Relaxed point defects in Ca4SiTe2 (I-42d)

Each is one defect in a periodic cell, named by the atoms that it adds and removes. Nearby atoms may have rearranged, and its site needn't be the most stable one. Unless it was free, the lattice is the bulk crystal's, which may come from another functional.

One Te vacancy (Ca40Si10Te19), relaxed in r2SCAN+rVV10:
69
Lattice="-9.2149 -9.2149 0 0 9.2149 9.4866 -13.8223 -4.6074 -14.2299" pbc="T T T"
Si -13.814 -4.594 -14.208
Ca -14.425 -6.345 -11.471
Ca -13.269 -2.879 -11.464
Te -16.163 -3.609 -10.662
Ca -19.052 -12.084 -9.934
Ca -17.832 -6.364 -9.894
Si -18.426 -9.244 -9.547
Ca -21.299 -8.602 -9.149
Te -14.846 -6.91 -8.304
Te -12.818 -2.298 -8.306
Ca -12.085 -5.21 -7.507
Ca -15.558 -3.996 -7.496
Si -18.432 -4.576 -7.046
Ca -9.82 -1.744 -6.763
Ca -17.829 -7.457 -6.707
Te -11.515 1.014 -5.96
Te -16.134 -10.215 -5.932
Te -16.132 -1.015 -5.911
Ca -14.424 -7.472 -5.127
Ca -13.202 -1.727 -5.137
Ca -14.413 1.744 -5.125
Si -13.806 -4.601 -4.752
Ca -10.937 -5.203 -4.369
Ca -16.648 -3.978 -4.356
Ca -20.11 -4.973 -4.298
Ca -7.475 -3.996 -4.35
Te -17.413 -6.883 -3.555
Te -10.217 -2.285 -3.562
Ca -10.958 -8.604 -2.764
Ca -16.646 -0.621 -2.752
Ca -10.95 0.654 -2.792
Ca -7.484 -0.583 -2.744
Si -13.801 0.006 -2.367
Si -4.61 -0.006 -2.366
Ca -14.441 -6.352 -1.98
Ca -13.208 -2.873 -1.996
Te -11.54 -5.616 -1.195
Te -16.131 -3.588 -1.197
Te -6.905 -3.633 -1.16
Te -11.512 3.632 -1.206
Ca -8.655 -6.336 -0.387
Ca -9.819 -2.865 -0.391
Ca -8.609 2.877 -0.373
Si -9.209 0.003 0.001
Ca -6.355 -0.652 0.422
Ca -15.555 -0.613 0.388
Ca -12.081 0.594 0.372
Ca -2.886 0.592 0.38
Te -12.806 -2.311 1.186
Te -3.588 -2.325 1.183
Te -5.625 2.289 1.195
Ca -6.289 -4.238 1.93
Ca -12.092 -5.222 1.993
Ca -6.346 5.206 1.989
Si -9.207 -4.62 2.358
Si -9.216 4.602 2.365
Ca -9.811 -1.744 2.755
Ca -8.607 1.728 2.759
Te -11.522 1.01 3.548
Te -6.912 -1.019 3.588
Ca -13.22 -1.731 4.359
Ca -5.233 1.747 4.398
Si -4.609 4.615 4.754
Ca -1.742 4.004 5.139
Te -10.23 -2.302 5.932
Te -8.208 2.302 5.932
Ca -7.478 -0.611 6.782
Ca -4 6.34 7.497
Ca -5.23 2.873 7.568
